Relaxed point defects in Zn8Te2Se5S (P3m1)

Each is one defect in a periodic cell, named by the atoms that it adds and removes. Nearby atoms may have rearranged, and its site needn't be the most stable one. Unless it was free, the lattice is the bulk crystal's, which may come from another functional.

Zn in place of one S atom (S6Se35Te14Zn57, charge +1, atomic moments summing to 0.5 μB), relaxed in r2SCAN:
112
Lattice="-8.1184 -7.0307 0 -10.148 3.5154 0 -2.0296 3.5154 -26.6416" pbc="T T T"
Zn -14.201 -1.168 -26.624
Zn -10.146 -1.164 -26.628
Zn -16.23 2.34 -26.63
Zn -12.177 2.342 -26.617
Zn -8.12 2.338 -26.625
Zn -4.051 2.34 -26.625
Zn -10.147 5.861 -26.623
Te -14.195 -1.166 -23.984
Te -10.135 -1.167 -23.989
Te -16.224 2.348 -23.99
Te -12.164 2.35 -23.98
Te -8.107 2.348 -23.988
Te -4.052 2.351 -23.987
Te -10.143 5.866 -23.984
Zn -8.107 4.697 -22.956
Zn -12.162 -2.334 -22.949
Zn -8.103 -2.329 -22.95
Zn -14.195 1.185 -22.945
Zn -10.132 1.182 -22.949
Zn -6.078 1.179 -22.949
Zn -12.171 4.698 -22.949
Te -12.184 -2.344 -20.323
Te -8.124 -2.346 -20.323
Te -14.211 1.171 -20.325
Te -10.156 1.174 -20.323
Te -6.09 1.172 -20.326
Te -12.179 4.688 -20.329
Te -8.118 4.686 -20.337
Zn -18.266 -1.184 -19.3
Zn -14.217 -1.176 -19.295
Zn -10.156 -1.177 -19.282
Zn -6.095 -1.18 -19.293
Zn -12.185 2.344 -19.292
Zn -8.124 2.341 -19.302
Zn -4.062 2.337 -19.294
Se -18.26 -1.178 -16.846
Se -14.202 -1.174 -16.839
Se -10.143 -1.17 -16.813
Se -6.084 -1.172 -16.839
Se -12.179 2.347 -16.838
Se -8.112 2.344 -16.848
Se -4.058 2.344 -16.839
Zn -8.097 -2.352 -16.076
Zn -16.231 -2.342 -16.072
Zn -12.181 -2.347 -16.071
Zn -14.203 1.171 -16.07
Zn -10.142 1.201 -16.077
Zn -6.084 1.178 -16.072
Zn -12.173 4.698 -16.075
Se -16.244 -2.352 -13.6
Se -8.089 -2.368 -13.579
Se -12.194 -2.348 -13.553
Se -14.215 1.166 -13.59
Se -10.156 1.22 -13.577
Se -6.107 1.163 -13.597
Se -2.046 1.183 -13.599
Zn -10.132 -1.159 -13.165
Zn -18.279 -1.221 -12.777
Zn -14.246 -1.168 -12.789
Zn -6.073 -1.166 -12.766
Zn -4.087 2.31 -12.794
Zn -12.222 2.362 -12.781
Zn -8.101 2.353 -12.758
S -8.104 -4.808 -10.44
S -14.27 -1.16 -10.436
S -6.057 -1.211 -10.426
S -4.129 2.284 -10.438
S -12.249 2.444 -10.441
S -8.087 2.352 -10.423
Zn -9.837 -0.986 -10.336
Zn -7.967 -2.554 -9.764
Zn -10.228 1.418 -9.771
Zn -16.255 -2.385 -9.739
Zn -6.131 1.091 -9.723
Zn -14.187 1.216 -9.711
Zn -2.05 1.2 -9.697
Zn -12.741 -2.659 -9.589
Se -8.09 -2.356 -7.304
Se -16.227 -2.346 -7.285
Se -12.17 -2.341 -7.293
Se -14.193 1.17 -7.277
Se -10.146 1.208 -7.307
Se -6.09 1.162 -7.279
Se -2.03 1.182 -7.261
Zn -12.185 -4.706 -6.451
Zn -8.108 -4.698 -6.458
Zn -14.218 -1.168 -6.455
Zn -6.073 -1.183 -6.458
Zn -10.093 -1.136 -6.507
Zn -12.179 2.344 -6.451
Zn -8.109 2.346 -6.46
Se -10.136 -1.166 -4.064
Se -12.169 -4.684 -4.017
Se -8.11 -4.686 -4.023
Se -14.2 -1.17 -4.021
Se -6.081 -1.169 -4.022
Se -12.174 2.347 -4.017
Se -8.11 2.348 -4.022
Zn -10.132 -5.851 -3.218
Zn -16.229 -2.335 -3.217
Zn -12.159 -2.327 -3.237
Zn -8.11 -2.335 -3.234
Zn -4.053 -2.338 -3.217
Zn -10.141 1.18 -3.231
Zn -6.081 1.178 -3.218
Se -10.14 -5.854 -0.772
Se -16.233 -2.337 -0.773
Se -12.168 -2.337 -0.787
Se -8.119 -2.333 -0.787
Se -4.054 -2.338 -0.773
Se -10.141 1.171 -0.783
Se -6.083 1.176 -0.772

Zn in place of one S atom (S6Se35Te14Zn57, charge -1, atomic moments summing to 0.5 μB), relaxed in r2SCAN:
112
Lattice="-8.1184 -7.0307 0 -10.148 3.5154 0 -2.0296 3.5154 -26.6416" pbc="T T T"
Zn -14.175 -1.154 -26.62
Zn -16.197 2.359 -26.63
Zn -12.145 2.364 -26.631
Zn -8.098 2.357 -26.638
Zn -4.031 2.353 -26.639
Te -14.204 -1.165 -23.971
Te -10.146 -1.171 -23.996
Te -16.235 2.343 -23.984
Te -12.177 2.346 -23.986
Te -8.125 2.345 -23.994
Te -4.063 2.351 -23.988
Te -10.157 5.865 -23.993
Zn -12.167 -2.335 -22.932
Zn -8.122 -2.335 -22.941
Zn -14.204 1.186 -22.918
Zn -10.15 1.171 -22.939
Zn -6.097 1.18 -22.94
Zn -12.181 4.695 -22.943
Zn -8.126 4.694 -22.946
Te -12.24 -2.377 -20.32
Te -8.187 -2.367 -20.326
Te -10.218 1.139 -20.322
Te -6.174 1.143 -20.32
Te -14.279 1.167 -20.31
Te -12.226 4.657 -20.328
Te -8.197 4.655 -20.326
Zn -14.289 -1.197 -19.303
Zn -10.218 -1.207 -19.253
Zn -4.126 2.285 -19.296
Zn -18.336 -1.186 -19.249
Zn -6.178 -1.206 -19.236
Zn -12.238 2.309 -19.244
Zn -8.202 2.308 -19.239
Se -14.333 -1.195 -16.874
Se -4.147 2.255 -16.869
Se -18.358 -1.185 -16.812
Se -10.246 -1.222 -16.82
Se -6.214 -1.233 -16.801
Se -12.244 2.292 -16.806
Se -8.226 2.286 -16.802
Zn -12.306 -2.406 -16.154
Zn -16.336 -2.384 -16.019
Zn -14.297 1.147 -16.019
Zn -6.178 1.122 -16.019
Zn -12.246 4.65 -16.01
Zn -8.25 -2.373 -15.883
Zn -10.243 1.096 -15.912
Se -12.509 -2.514 -13.749
Se -16.41 -2.411 -13.582
Se -14.307 1.148 -13.578
Se -6.226 1.072 -13.582
Se -2.119 1.12 -13.573
Se -10.266 0.985 -13.459
Se -8.364 -2.34 -13.434
Zn -14.395 -1.204 -12.806
Zn -4.195 2.218 -12.798
Zn -6.229 -1.259 -12.735
Zn -18.377 -1.177 -12.719
Zn -12.222 2.291 -12.732
Zn -8.24 2.262 -12.734
Zn -10.722 -1.467 -12.468
S -14.223 -1.1 -10.486
S -4.052 2.298 -10.479
S -8.052 -4.704 -10.392
S -5.921 -1.165 -10.418
S -12.09 2.422 -10.402
S -7.959 2.467 -10.426
Zn -12.062 -2.281 -10.336
Zn -9.839 -1.004 -10.216
Zn -16.162 -2.277 -9.768
Zn -14.069 1.226 -9.786
Zn -6.024 1.165 -9.769
Zn -1.992 1.212 -9.778
Zn -7.889 -2.335 -9.697
Zn -9.961 1.35 -9.713
Se -12.016 -2.258 -7.555
Se -16.107 -2.305 -7.286
Se -14.092 1.214 -7.304
Se -5.981 1.21 -7.292
Se -1.935 1.228 -7.295
Se -7.961 -2.33 -7.207
Se -10.052 1.275 -7.216
Zn -12.072 -4.562 -6.612
Zn -14.024 -1.158 -6.593
Zn -10.05 -1.136 -6.582
Zn -8.001 -4.68 -6.495
Zn -5.954 -1.138 -6.478
Zn -12.099 2.405 -6.496
Zn -8.002 2.383 -6.494
Se -12.096 -4.637 -4.098
Se -14.113 -1.143 -4.084
Se -10.084 -1.138 -4.077
Se -8.043 -4.663 -4.021
Se -5.998 -1.133 -4.011
Se -12.108 2.384 -4.022
Se -8.027 2.38 -4.02
Zn -10.087 -5.811 -3.252
Zn -16.143 -2.296 -3.255
Zn -12.098 -2.309 -3.265
Zn -8.054 -2.296 -3.279
Zn -3.975 -2.322 -3.251
Zn -10.069 1.203 -3.265
Zn -5.987 1.225 -3.256
Se -10.116 -5.835 -0.777
Se -16.193 -2.321 -0.781
Se -12.138 -2.324 -0.788
Se -8.089 -2.319 -0.798
Se -4.031 -2.328 -0.781
Se -10.109 1.194 -0.787
Se -6.04 1.192 -0.785
Zn -8.085 -4.666 0.001
Zn -8.075 2.352 0.002

Zn in place of one Se atom (S7Se34Te14Zn57, charge +2), relaxed in r2SCAN:
112
Lattice="-8.1184 -7.0307 0 -10.148 3.5154 0 -2.0296 3.5154 -26.6416" pbc="T T T"
Zn -10.143 -1.424 -26.567
Zn -14.215 -1.175 -26.614
Zn -16.217 2.343 -26.629
Zn -7.935 2.448 -26.569
Zn -4.083 2.357 -26.63
Zn -12.388 2.462 -26.562
Zn -10.141 5.851 -26.627
Zn -10.143 1.171 -25.927
Te -14.21 -1.193 -23.992
Te -10.145 -1.194 -23.951
Te -16.208 2.347 -23.999
Te -4.052 2.342 -23.996
Te -10.155 5.883 -24
Te -12.188 2.348 -23.945
Te -8.091 2.356 -23.948
Zn -12.221 -2.371 -22.878
Zn -8.052 -2.331 -22.889
Zn -14.24 1.117 -22.878
Zn -6.033 1.145 -22.879
Zn -12.16 4.743 -22.888
Zn -8.141 4.747 -22.89
Zn -10.13 1.178 -22.844
Te -12.183 -2.349 -20.303
Te -8.126 -2.344 -20.307
Te -14.21 1.167 -20.299
Te -10.151 1.174 -20.287
Te -6.092 1.167 -20.302
Te -12.185 4.684 -20.31
Te -8.124 4.683 -20.313
Zn -18.276 -1.183 -19.252
Zn -14.215 -1.185 -19.241
Zn -10.155 -1.187 -19.245
Zn -6.1 -1.181 -19.238
Zn -12.191 2.346 -19.244
Zn -8.111 2.344 -19.242
Zn -4.064 2.335 -19.241
Se -18.27 -1.168 -16.83
Se -14.21 -1.177 -16.822
Se -10.14 -1.171 -16.826
Se -6.086 -1.174 -16.819
Se -12.179 2.341 -16.826
Se -8.115 2.348 -16.823
Se -4.056 2.342 -16.82
Zn -16.246 -2.33 -16.016
Zn -12.171 -2.335 -16.025
Zn -8.111 -2.341 -16.012
Zn -14.204 1.167 -16.017
Zn -10.145 1.181 -16.026
Zn -6.086 1.176 -16.014
Zn -12.169 4.689 -16.016
Se -16.241 -2.337 -13.573
Se -12.177 -2.341 -13.579
Se -8.123 -2.341 -13.566
Se -14.207 1.171 -13.571
Se -10.146 1.169 -13.579
Se -6.092 1.172 -13.57
Se -2.029 1.175 -13.572
Zn -18.27 -1.176 -12.772
Zn -14.207 -1.179 -12.786
Zn -10.157 -1.175 -12.773
Zn -6.091 -1.179 -12.777
Zn -12.175 2.336 -12.794
Zn -8.124 2.347 -12.788
Zn -4.064 2.343 -12.787
S -8.121 -4.688 -10.427
S -14.21 -1.173 -10.442
S -10.144 -1.171 -10.427
S -6.09 -1.175 -10.43
S -12.175 2.34 -10.45
S -8.117 2.345 -10.445
S -4.056 2.343 -10.444
Zn -16.235 -2.34 -9.814
Zn -12.181 -2.341 -9.818
Zn -8.115 -2.343 -9.803
Zn -14.197 1.175 -9.814
Zn -10.145 1.186 -9.814
Zn -6.083 1.182 -9.82
Zn -2.031 1.164 -9.812
Se -16.235 -2.341 -7.326
Se -12.185 -2.349 -7.332
Se -8.123 -2.342 -7.288
Se -14.204 1.174 -7.33
Se -10.149 1.177 -7.327
Se -6.1 1.179 -7.334
Se -2.041 1.168 -7.325
Zn -12.191 -4.698 -6.572
Zn -8.126 -4.721 -6.577
Zn -14.21 -1.172 -6.571
Zn -10.182 -1.162 -6.576
Zn -6.069 -1.158 -6.582
Zn -12.179 2.339 -6.563
Zn -8.127 2.346 -6.564
Se -12.184 -4.699 -4.078
Se -8.118 -4.733 -4.057
Se -14.194 -1.171 -4.075
Se -6.056 -1.156 -4.068
Se -10.174 -1.146 -4.059
Se -12.174 2.338 -4.07
Se -8.119 2.351 -4.069
Zn -8.114 -2.343 -3.909
Zn -10.177 -5.87 -3.306
Zn -12.182 -2.367 -3.318
Zn -4.035 -2.355 -3.304
Zn -16.196 -2.338 -3.293
Zn -10.137 1.211 -3.282
Zn -6.099 1.196 -3.307
Se -10.169 -5.844 -0.821
Se -12.172 -2.367 -0.827
Se -16.206 -2.339 -0.812
Se -4.071 -2.349 -0.822
Se -10.156 1.188 -0.802
Se -6.092 1.167 -0.823

Zn in place of one Se atom (S7Se34Te14Zn57, charge -2), relaxed in r2SCAN:
112
Lattice="-8.1184 -7.0307 0 -10.148 3.5154 0 -2.0296 3.5154 -26.6416" pbc="T T T"
Zn -4.21 2.336 -26.631
Zn -12.177 2.453 -26.515
Te -8.289 2.285 -24.327
Te -14.316 -1.188 -23.969
Te -10.251 -1.239 -23.979
Te -16.35 2.319 -24.003
Te -4.197 2.34 -23.969
Te -10.27 5.837 -23.972
Te -12.344 2.347 -23.833
Zn -10.203 1.167 -23.057
Zn -6.325 1.205 -23.095
Zn -8.236 4.541 -23.103
Zn -8.223 -2.352 -22.95
Zn -12.271 -2.344 -22.939
Zn -14.363 1.144 -22.886
Zn -12.311 4.704 -22.901
Te -10.2 1.163 -20.362
Te -6.172 1.164 -20.395
Te -8.192 4.643 -20.399
Te -12.258 -2.352 -20.292
Te -8.177 -2.366 -20.298
Te -14.304 1.146 -20.254
Te -12.254 4.697 -20.264
Zn -18.298 -1.206 -19.287
Zn -14.317 -1.222 -19.282
Zn -10.212 -1.171 -19.295
Zn -6.176 -1.148 -19.275
Zn -12.229 2.315 -19.311
Zn -8.175 2.316 -19.294
Zn -4.17 2.323 -19.284
Se -18.277 -1.186 -16.821
Se -14.239 -1.186 -16.817
Se -10.166 -1.178 -16.828
Se -6.114 -1.166 -16.812
Se -12.19 2.329 -16.838
Se -8.131 2.336 -16.828
Se -4.086 2.328 -16.819
Zn -12.195 -2.35 -16.053
Zn -14.221 1.171 -16.05
Zn -8.132 -2.35 -16.041
Zn -16.255 -2.349 -16.02
Zn -10.16 1.172 -16.041
Zn -6.102 1.174 -16.01
Zn -12.187 4.676 -16.046
Se -16.225 -2.349 -13.558
Se -12.16 -2.345 -13.581
Se -8.1 -2.347 -13.572
Se -14.189 1.17 -13.574
Se -10.13 1.162 -13.571
Se -2.013 1.17 -13.575
Se -6.071 1.171 -13.548
Zn -14.187 -1.183 -12.756
Zn -10.129 -1.188 -12.751
Zn -12.153 2.336 -12.753
Zn -18.252 -1.176 -12.748
Zn -6.073 -1.185 -12.744
Zn -8.11 2.336 -12.743
Zn -4.036 2.345 -12.748
S -8.064 -4.679 -10.417
S -14.143 -1.187 -10.425
S -10.089 -1.174 -10.423
S -6.034 -1.174 -10.415
S -8.081 2.348 -10.416
S -12.111 2.351 -10.42
S -4.003 2.358 -10.417
Zn -14.134 1.165 -9.769
Zn -6.032 1.192 -9.764
Zn -16.181 -2.332 -9.733
Zn -12.102 -2.33 -9.704
Zn -8.064 -2.333 -9.712
Zn -10.092 1.159 -9.718
Zn -1.972 1.186 -9.726
Se -16.169 -2.323 -7.287
Se -12.061 -2.309 -7.263
Se -8.027 -2.323 -7.278
Se -10.072 1.149 -7.276
Se -14.096 1.164 -7.338
Se -6.008 1.217 -7.333
Se -1.943 1.192 -7.285
Zn -5.963 -1.143 -6.57
Zn -12.099 -4.666 -6.481
Zn -14.125 -1.177 -6.463
Zn -8.06 2.349 -6.487
Zn -12.092 2.353 -6.48
Zn -8.037 -4.659 -6.401
Zn -10.024 -1.176 -6.317
Se -5.838 -1.061 -4.175
Se -12.067 -4.608 -4.052
Se -12.033 2.374 -4.053
Se -8.054 2.353 -4.06
Se -8.022 -4.606 -3.974
Se -14.114 -1.171 -4.034
Se -9.916 -1.215 -3.886
Zn -3.906 -2.319 -3.259
Zn -5.98 1.269 -3.263
Zn -10.068 -5.817 -3.198
Zn -16.185 -2.343 -3.203
Zn -12.037 -2.263 -3.165
Zn -10.061 1.138 -3.173
Zn -7.585 -2.311 -2.831
Zn -6.36 -1.204 -0.911
Se -10.277 -5.921 -0.779
Se -16.289 -2.454 -0.773
Se -4.135 -2.382 -0.836
Se -6.078 1.241 -0.829
Se -12.229 -2.272 -0.727
Se -10.268 1.267 -0.744
Zn -8.416 -2.439 -0.496
Zn -8.2 -4.711 -0.124
Zn -12.197 -4.614 -0.001
Zn -14.323 -1.216 -0.048
Zn -8.167 2.268 -0.005

Zn in place of one Se atom (S7Se34Te14Zn57, charge +1, atomic moments summing to 0.5 μB), relaxed in r2SCAN:
112
Lattice="-8.1184 -7.0307 0 -10.148 3.5154 0 -2.0296 3.5154 -26.6416" pbc="T T T"
Zn -10.035 -1.303 -26.634
Zn -14.162 -1.11 -26.585
Zn -16.196 2.337 -26.599
Zn -4.105 2.419 -26.6
Zn -12.2 2.554 -26.61
Zn -10.134 5.836 -26.59
Zn -7.877 2.533 -26.51
Te -14.211 -1.196 -23.962
Te -10.159 -1.237 -23.973
Te -16.252 2.31 -23.975
Te -12.211 2.327 -23.978
Te -8.149 2.307 -23.962
Te -4.076 2.32 -23.973
Te -10.169 5.834 -23.974
Zn -12.195 -2.378 -22.889
Zn -8.123 -2.371 -22.894
Zn -14.232 1.146 -22.894
Zn -10.203 1.117 -22.93
Zn -6.088 1.136 -22.916
Zn -12.188 4.667 -22.907
Zn -8.136 4.681 -22.925
Te -12.195 -2.369 -20.297
Te -8.131 -2.363 -20.3
Te -10.169 1.147 -20.329
Te -6.109 1.149 -20.313
Te -14.225 1.15 -20.301
Te -12.195 4.672 -20.309
Te -8.133 4.664 -20.321
Zn -18.282 -1.197 -19.265
Zn -14.228 -1.195 -19.258
Zn -10.166 -1.195 -19.261
Zn -6.106 -1.197 -19.252
Zn -12.191 2.32 -19.267
Zn -8.144 2.312 -19.264
Zn -4.079 2.313 -19.256
Se -18.274 -1.182 -16.83
Se -14.218 -1.187 -16.825
Se -10.151 -1.18 -16.828
Se -6.094 -1.185 -16.82
Se -12.182 2.332 -16.833
Se -8.124 2.331 -16.829
Se -4.061 2.33 -16.822
Zn -8.124 -2.351 -16.025
Zn -16.249 -2.347 -16.029
Zn -12.179 -2.346 -16.034
Zn -14.205 1.16 -16.03
Zn -10.154 1.171 -16.032
Zn -6.09 1.166 -16.025
Zn -12.174 4.679 -16.023
Se -16.241 -2.344 -13.575
Se -12.181 -2.347 -13.578
Se -8.126 -2.345 -13.567
Se -14.212 1.166 -13.573
Se -10.147 1.169 -13.574
Se -6.098 1.169 -13.571
Se -2.034 1.168 -13.568
Zn -18.271 -1.18 -12.772
Zn -14.209 -1.183 -12.779
Zn -10.159 -1.178 -12.768
Zn -6.094 -1.181 -12.771
Zn -12.181 2.329 -12.781
Zn -8.125 2.345 -12.771
Zn -4.07 2.337 -12.778
S -8.122 -4.688 -10.425
S -14.208 -1.172 -10.432
S -10.144 -1.173 -10.421
S -6.091 -1.177 -10.423
S -12.177 2.342 -10.434
S -8.118 2.345 -10.426
S -4.056 2.344 -10.432
Zn -16.237 -2.333 -9.788
Zn -12.178 -2.339 -9.789
Zn -8.115 -2.348 -9.78
Zn -14.2 1.174 -9.786
Zn -10.151 1.181 -9.784
Zn -6.08 1.177 -9.789
Zn -2.029 1.169 -9.784
Se -16.232 -2.332 -7.31
Se -12.184 -2.337 -7.313
Se -8.12 -2.337 -7.284
Se -14.2 1.176 -7.312
Se -10.15 1.191 -7.308
Se -6.088 1.181 -7.312
Se -2.033 1.18 -7.306
Zn -10.172 -1.155 -6.554
Zn -6.069 -1.163 -6.554
Zn -12.182 -4.684 -6.534
Zn -8.118 -4.706 -6.536
Zn -14.211 -1.167 -6.528
Zn -12.184 2.353 -6.523
Zn -8.116 2.353 -6.539
Se -12.178 -4.676 -4.06
Se -14.182 -1.158 -4.054
Se -12.183 2.362 -4.051
Se -8.113 2.36 -4.066
Se -8.108 -4.716 -4.033
Se -10.171 -1.134 -4.049
Se -6.058 -1.137 -4.047
Zn -8.114 -2.329 -3.798
Zn -16.181 -2.336 -3.252
Zn -4.037 -2.344 -3.255
Zn -10.138 1.233 -3.257
Zn -6.092 1.224 -3.259
Zn -10.177 -5.844 -3.241
Zn -12.179 -2.352 -3.243
Se -10.139 -5.811 -0.787
Se -16.13 -2.405 -0.802
Se -12.102 -2.301 -0.781
Se -4.079 -2.339 -0.791
Se -6.05 1.221 -0.795
Se -10.188 1.305 -0.805
Zn -8.138 -2.376 -0.277

Zn in place of one Se atom (S7Se34Te14Zn57, charge -1, atomic moments summing to 0.5 μB), relaxed in r2SCAN:
112
Lattice="-8.1184 -7.0307 0 -10.148 3.5154 0 -2.0296 3.5154 -26.6416" pbc="T T T"
Zn -14.252 -1.183 -26.625
Zn -4.137 2.307 -26.624
Zn -10.307 -1.246 -26.523
Zn -12.324 2.288 -26.505
Te -8.295 2.263 -24.352
Te -14.318 -1.212 -23.97
Te -16.338 2.307 -23.985
Te -4.193 2.319 -23.975
Te -10.264 5.808 -23.984
Te -10.25 -1.266 -23.873
Te -12.32 2.31 -23.862
Zn -6.328 1.198 -23.087
Zn -8.237 4.509 -23.093
Zn -10.178 1.165 -23.013
Zn -12.3 -2.382 -22.892
Zn -8.185 -2.404 -22.924
Zn -14.347 1.127 -22.886
Zn -12.312 4.68 -22.921
Te -6.177 1.156 -20.406
Te -8.192 4.633 -20.407
Te -12.257 -2.36 -20.276
Te -8.172 -2.38 -20.295
Te -14.296 1.142 -20.27
Te -10.197 1.16 -20.35
Te -12.26 4.685 -20.292
Zn -18.305 -1.223 -19.289
Zn -14.321 -1.221 -19.277
Zn -10.205 -1.182 -19.287
Zn -6.169 -1.156 -19.275
Zn -12.232 2.314 -19.3
Zn -8.167 2.315 -19.278
Zn -4.172 2.307 -19.283
Se -18.28 -1.189 -16.832
Se -14.242 -1.184 -16.821
Se -10.167 -1.18 -16.828
Se -6.113 -1.166 -16.82
Se -12.193 2.33 -16.839
Se -8.131 2.337 -16.824
Se -4.083 2.324 -16.827
Zn -12.198 -2.352 -16.052
Zn -8.131 -2.352 -16.041
Zn -16.257 -2.347 -16.016
Zn -14.223 1.172 -16.044
Zn -10.162 1.172 -16.041
Zn -6.101 1.173 -16.011
Zn -12.186 4.676 -16.039
Se -16.227 -2.343 -13.556
Se -12.162 -2.341 -13.581
Se -8.105 -2.34 -13.575
Se -14.193 1.176 -13.571
Se -10.131 1.169 -13.574
Se -6.076 1.176 -13.551
Se -2.015 1.174 -13.573
Zn -18.256 -1.169 -12.755
Zn -14.187 -1.177 -12.757
Zn -10.134 -1.177 -12.755
Zn -12.153 2.339 -12.758
Zn -4.041 2.348 -12.751
Zn -6.078 -1.178 -12.75
Zn -8.113 2.342 -12.745
S -8.068 -4.667 -10.418
S -14.155 -1.173 -10.421
S -10.09 -1.164 -10.421
S -6.034 -1.158 -10.414
S -12.114 2.361 -10.42
S -8.081 2.361 -10.412
S -3.999 2.366 -10.414
Zn -14.136 1.181 -9.774
Zn -6.032 1.208 -9.769
Zn -16.193 -2.318 -9.741
Zn -12.111 -2.317 -9.73
Zn -8.062 -2.325 -9.731
Zn -10.094 1.173 -9.739
Zn -1.966 1.194 -9.736
Se -16.175 -2.297 -7.28
Se -12.064 -2.295 -7.276
Se -8.02 -2.313 -7.28
Se -14.088 1.187 -7.33
Se -10.059 1.171 -7.282
Se -6.011 1.234 -7.323
Se -1.926 1.217 -7.278
Zn -5.963 -1.131 -6.584
Zn -12.09 -4.652 -6.505
Zn -14.124 -1.16 -6.488
Zn -12.076 2.376 -6.496
Zn -8.055 2.382 -6.484
Zn -8.031 -4.634 -6.379
Zn -10.023 -1.161 -6.378
Se -5.816 -1.031 -4.172
Se -12.039 -4.607 -4.061
Se -12.022 2.404 -4.054
Se -14.116 -1.167 -4.043
Se -8.045 2.396 -4.04
Se -8.019 -4.519 -3.928
Se -9.938 -1.171 -3.916
Zn -3.877 -2.326 -3.293
Zn -5.958 1.306 -3.28
Zn -10.028 -5.787 -3.206
Zn -16.202 -2.292 -3.189
Zn -12.049 -2.279 -3.201
Zn -10.055 1.184 -3.18
Zn -7.692 -2.098 -2.939
Zn -6.257 -1.266 -0.975
Se -4.067 -2.412 -0.856
Se -10.257 -5.932 -0.775
Se -12.301 -2.355 -0.756
Se -6.109 1.198 -0.844
Se -16.349 -2.402 -0.746
Se -10.223 1.146 -0.735
Zn -8.36 -2.47 -0.515
Zn -14.349 -1.229 0.002
Zn -8.177 2.286 0.002

Zn in place of one Te atom (S7Se35Te13Zn57, charge +2), relaxed in r2SCAN:
112
Lattice="-8.1184 -7.0307 0 -10.148 3.5154 0 -2.0296 3.5154 -26.6416" pbc="T T T"
Te -14.11 -1.221 -24.024
Te -12.235 2.223 -24.031
Te -8.155 2.278 -24.027
Te -16.355 2.424 -24.028
Te -3.946 2.414 -24.037
Te -10.116 5.925 -24.027
Zn -11.997 -2.26 -23.035
Zn -8.245 -2.272 -23.02
Zn -14.359 1.14 -22.985
Zn -10.182 1.104 -22.987
Zn -6.021 1.277 -22.962
Zn -12.099 4.609 -23.017
Zn -8.082 4.658 -22.963
Zn -10.134 -1.152 -21.857
Te -14.261 1.16 -20.37
Te -6.063 1.198 -20.352
Te -12.169 4.639 -20.39
Te -12.203 -2.358 -20.328
Te -8.103 -2.366 -20.311
Te -10.149 1.184 -20.3
Te -8.116 4.689 -20.345
Zn -18.303 -1.253 -19.256
Zn -12.265 2.315 -19.261
Zn -4.001 2.29 -19.257
Zn -14.248 -1.136 -19.24
Zn -6.067 -1.117 -19.243
Zn -8.053 2.356 -19.243
Zn -10.168 -1.207 -19.122
Se -18.27 -1.176 -16.847
Se -14.208 -1.181 -16.836
Se -10.149 -1.181 -16.759
Se -6.088 -1.175 -16.836
Se -12.182 2.331 -16.847
Se -8.111 2.342 -16.837
Se -4.05 2.329 -16.847
Zn -12.197 -2.367 -16.004
Zn -8.095 -2.356 -15.994
Zn -16.244 -2.337 -16.013
Zn -14.204 1.162 -16.007
Zn -10.143 1.196 -16.006
Zn -6.082 1.172 -16.006
Zn -12.17 4.684 -16.011
Se -12.185 -2.35 -13.577
Se -16.24 -2.342 -13.583
Se -8.12 -2.347 -13.568
Se -14.209 1.167 -13.577
Se -10.148 1.172 -13.577
Se -6.093 1.171 -13.577
Se -2.035 1.166 -13.58
Zn -18.272 -1.185 -12.766
Zn -14.212 -1.181 -12.765
Zn -10.16 -1.178 -12.767
Zn -6.089 -1.179 -12.763
Zn -12.181 2.331 -12.767
Zn -8.123 2.347 -12.765
Zn -4.066 2.335 -12.763
S -8.12 -4.693 -10.439
S -14.212 -1.176 -10.437
S -10.146 -1.174 -10.439
S -6.09 -1.178 -10.436
S -12.179 2.342 -10.439
S -8.116 2.343 -10.437
S -4.051 2.339 -10.435
Zn -16.239 -2.338 -9.784
Zn -12.178 -2.341 -9.793
Zn -8.116 -2.349 -9.78
Zn -14.202 1.172 -9.789
Zn -10.151 1.179 -9.793
Zn -6.079 1.174 -9.79
Zn -2.022 1.166 -9.777
Se -16.237 -2.344 -7.315
Se -12.178 -2.346 -7.331
Se -8.12 -2.344 -7.312
Se -14.207 1.175 -7.329
Se -10.146 1.171 -7.333
Se -6.095 1.171 -7.33
Se -2.032 1.169 -7.311
Zn -12.191 -4.696 -6.569
Zn -8.121 -4.696 -6.558
Zn -14.206 -1.172 -6.572
Zn -10.156 -1.172 -6.566
Zn -6.086 -1.173 -6.565
Zn -12.176 2.329 -6.57
Zn -8.124 2.336 -6.564
Se -12.186 -4.679 -4.089
Se -14.204 -1.164 -4.091
Se -10.152 -1.172 -4.083
Se -6.075 -1.16 -4.084
Se -12.174 2.33 -4.092
Se -8.116 2.338 -4.083
Se -8.121 -4.686 -4.045
Zn -10.181 -5.877 -3.354
Zn -16.205 -2.353 -3.332
Zn -12.181 -2.333 -3.324
Zn -8.105 -2.299 -3.335
Zn -4.054 -2.337 -3.322
Zn -10.143 1.176 -3.323
Zn -6.083 1.184 -3.311
Se -10.191 -5.869 -0.844
Se -16.209 -2.367 -0.822
Se -12.208 -2.333 -0.828
Se -8.122 -2.305 -0.826
Se -4.042 -2.315 -0.831
Se -10.144 1.154 -0.827
Se -6.084 1.167 -0.816
Zn -8.129 -4.694 -0.708
Zn -12.202 -4.663 -0.054
Zn -10.189 -1.189 -0.06
Zn -6.067 -1.177 -0.059
Zn -2 -1.183 -0.062
Zn -14.213 -1.127 -0.061
Zn -8.127 2.3 -0.054
